Relaxed crystal structures

V5Ga2B2C (R-3m), relaxed in r2SCAN:
{"group": "R-3m", "cell": {"a": 2.975, "c": 45.556}, "sites": [["V", "3a", 0, 0, 0], ["V", "6c", 0, 0, 0.1901], ["V", "6c", 0, 0, 0.2809], ["Ga", "6c", 0, 0, 0.0974], ["C", "3b", 0, 0, 0.5], ["B", "6c", 0, 0, 0.3611]]}
